Relaxed surfaces of InBiF8 (C2/m)

Miller indices refer to the conventional cell with roughly a = 7.9 Å, b = 7.6 Å, c = 11.9 Å, beta = 108.2°. A slab's termination, or an adsorbate's site, needn't be the most stable one. Unless it was free, the lattice is the bulk crystal's, which may come from another functional.

A (001) slab (4 Bi, 32 F and 4 In atoms), relaxed in r2SCAN+rVV10 with the first 26 atoms held:
40
Lattice="5.561 0 0 -0.1529 5.5589 0 0 0 35.9523" pbc="T T F"
F 0.16 5.255 11.569
F 3.092 0.377 12.078
In 1.323 1.418 12.078
F 5.116 2.458 12.078
In 4.027 4.197 12.078
F 2.334 3.14 12.587
F 1.036 0.936 14.091
F 4.5 4.498 14.091
F 4.159 1.364 15.204
F 1.203 4.239 15.558
Bi 5.52 0.04 15.673
F 0.915 1.184 16.925
F 4.25 4.611 16.925
F 0.274 3.069 19.027
F 2.348 5.2 19.027
Bi 1.23 4.213 20.279
F 5.547 0.013 20.394
F 2.592 2.889 20.748
F 0.154 3.316 21.861
F 2.097 5.314 21.861
F 4.417 1.113 23.366
In 2.723 0.056 23.875
F 1.634 1.795 23.875
In 5.427 2.835 23.875
F 3.659 3.876 23.875
F 0.877 4.557 24.384
F 2.252 1.124 7.376
F 4.346 3.277 7.376
F 1.594 3.859 8.164
Bi 2.971 2.52 8.553
F 4.223 1.302 9.48
F 1.612 1.897 10.061
F 3.556 3.895 10.061
F 3.194 0.358 25.891
F 5.138 2.356 25.891
F 2.528 2.951 26.472
Bi 3.78 1.733 27.4
F 5.156 0.394 27.788
F 2.405 0.976 28.576
F 4.499 3.128 28.576
